Relaxed surfaces of SrP (P-62m)

Miller indices refer to the conventional cell with roughly a = 8.0 Å, c = 6.0 Å. A slab's termination, or an adsorbate's site, needn't be the most stable one. Unless it was free, the lattice is the bulk crystal's, which may come from another functional.

A (11-20) slab (18 P and 18 Sr atoms), relaxed in r2SCAN with the first 12 atoms held:
36
Lattice="6.0509 0 0 0 13.99 0 0 0 26.5039" pbc="T T F"
Sr 0 6.995 11.739
Sr 0 2.135 12.08
Sr 0 11.855 12.08
P 1.899 0 13.312
P 4.152 0 13.312
P 1.157 4.663 13.312
P 4.894 4.663 13.312
P 1.157 9.327 13.312
P 4.894 9.327 13.312
Sr 3.025 6.995 14.445
Sr 3.025 2.517 14.765
Sr 3.025 11.473 14.765
Sr 0 0 7.933
Sr 0 4.841 8.207
Sr 0 9.149 8.207
P 1.899 6.995 9.214
P 4.152 6.995 9.214
P 1.163 2.331 9.275
P 4.888 2.331 9.275
P 1.163 11.659 9.275
P 4.888 11.659 9.275
Sr 3.025 0 10.413
Sr 3.025 4.466 10.721
Sr 3.025 9.524 10.721
Sr 0 0 15.777
Sr 0 4.881 16.121
Sr 0 9.109 16.121
P 1.891 6.995 17.335
P 4.16 6.995 17.335
P 1.144 2.328 17.422
P 4.906 2.328 17.422
P 1.144 11.662 17.422
P 4.906 11.662 17.422
Sr 3.025 0 18.26
Sr 3.025 4.469 18.483
Sr 3.025 9.521 18.483

A (10-10) slab (12 P and 12 Sr atoms), relaxed in r2SCAN:
24
Lattice="6.0509 0 0 0 8.0771 0 0 0 27.4284" pbc="T T F"
Sr 3.025 2.204 7.843
P 1.129 0.034 8.025
P 4.922 0.034 8.025
Sr 0 5.468 8.133
P 1.9 4.045 10.087
P 4.151 4.045 10.087
Sr 3.025 6.975 10.223
Sr 0 1.58 10.316
Sr 0 5.304 12.293
P 1.159 0.007 12.64
P 4.892 0.007 12.64
Sr 3.025 2.603 12.688
Sr 3.025 6.642 14.741
P 1.159 4.046 14.788
P 4.892 4.046 14.788
Sr 0 1.265 15.135
Sr 0 5.618 17.113
Sr 3.025 2.936 17.205
P 1.9 0.007 17.341
P 4.151 0.007 17.341
Sr 0 1.429 19.295
P 1.129 4.073 19.403
P 4.922 4.073 19.403
Sr 3.025 6.243 19.586

A (10-11) slab (36 P and 36 Sr atoms), relaxed in r2SCAN with the first 26 atoms held:
72
Lattice="10.0923 0 0 3.6279 14.8045 0 0 0 29.1289" pbc="T T F"
Sr 11.474 6.728 12.276
Sr 8.242 14.13 12.276
Sr 7.768 1.806 12.918
P 9.794 4.277 12.927
Sr 4.535 9.208 12.918
P 6.562 11.679 12.927
Sr 1.655 2.068 13.673
P 4.766 2.081 13.713
Sr 8.515 9.47 13.673
P 11.626 9.483 13.713
P 6.562 7.272 14.452
P 13.422 14.674 14.452
Sr 4.279 5.039 14.564
Sr 11.139 12.442 14.564
P 11.181 4.882 14.677
P 7.949 12.285 14.677
P 6.117 2.671 15.416
P 2.885 10.073 15.416
Sr 8.242 4.944 15.456
Sr 5.01 12.346 15.456
Sr 4.279 0.283 16.211
P 1.089 0.476 16.202
Sr 11.139 7.685 16.211
P 7.949 7.878 16.202
Sr 8.242 0.909 16.853
Sr 5.01 8.312 16.853
Sr 4.2 12.453 7.84
P 3.04 9.901 8.358
Sr 4.295 0.417 8.508
P 6.223 2.601 8.509
Sr 10.995 7.73 8.536
P 1.209 0.311 9.003
Sr 4.998 7.722 9.003
P 8.072 7.996 9.108
Sr 8.117 0.529 9.183
P 2.832 5.715 9.848
P 9.776 13.099 9.821
P 7.646 3.274 10.144
Sr 10.712 3.394 10.056
P 4.422 10.633 10.055
Sr 7.567 10.798 10.102
P 2.411 1.035 10.796
Sr 4.611 3.429 10.817
Sr 11.5 10.788 10.792
P 9.375 8.532 10.89
Sr 7.562 6.067 11.48
P 4.292 6.336 11.562
P 11.159 13.673 11.606
Sr 4.28 13.473 11.671
Sr 8.196 10.764 17.457
P 10.235 13.247 17.541
Sr 1.28 3.341 17.637
P 3.307 5.926 17.558
P 8.348 3.671 18.226
Sr 5.207 3.688 18.289
P 5.261 11.11 18.347
Sr 12.161 11.067 18.328
P 3.267 1.378 18.971
Sr 7.921 6.539 19.021
P 10.19 8.762 19.081
Sr 4.741 14.039 19.102
P 4.747 6.555 19.272
P 11.596 13.87 19.336
Sr 8.621 14.029 19.946
P 9.617 4.26 20.015
Sr 1.807 6.299 20.126
P 6.629 11.496 20.129
P 4.723 1.991 20.622
Sr 7.686 2.02 20.614
Sr 4.572 9.253 20.601
P 11.701 9.233 20.745
Sr 9.145 10.36 21.23

A (11-21) slab (24 P and 24 Sr atoms), relaxed in r2SCAN with the first 21 atoms held:
48
Lattice="10.0923 0 0 0.3957 10.0845 0 0 0 28.4244" pbc="T T F"
Sr 2.642 2.54 12.055
P 6.117 5.882 12.31
Sr 9.228 5.912 12.339
Sr 6.269 8.989 12.339
Sr 10.233 9.839 12.626
P 9.794 2.948 12.722
P 3.33 9.671 12.722
Sr 6.605 2.859 12.893
Sr 3.116 6.488 12.893
P 4.321 0.921 14.006
P 1.089 4.282 14.006
P 8.394 8.071 14.418
Sr 6.269 6.028 15.414
Sr 9.502 2.393 15.698
Sr 2.764 9.4 15.698
P 9.745 9.37 15.669
Sr 3.372 3.243 15.986
P 6.562 3.075 16.081
P 3.33 6.437 16.081
Sr 10.233 6.348 16.252
Sr 6.744 9.976 16.252
P 1.032 0.992 8.089
Sr 9.5 9.135 8.683
Sr 5.439 2.299 8.921
Sr 2.51 5.345 8.921
P 2.488 2.392 8.981
P 9.746 6.154 9.339
P 6.531 9.497 9.339
Sr 6.708 6.45 9.382
Sr 9.609 2.939 9.641
Sr 3.313 9.487 9.641
P 7.482 0.813 10.603
P 1.106 7.444 10.603
P 4.804 4.619 10.957
P 7.895 4.432 17.395
P 4.738 7.715 17.395
P 1.564 1.504 17.733
Sr 9.946 9.563 18.818
Sr 5.919 2.751 19.007
Sr 2.981 5.806 19.007
P 2.87 2.76 19.074
Sr 7.236 6.957 19.213
P 10.206 6.513 19.392
P 6.908 9.942 19.392
Sr 9.953 3.352 19.585
Sr 3.74 9.814 19.585
P 7.891 1.261 20.428
P 1.569 7.835 20.428
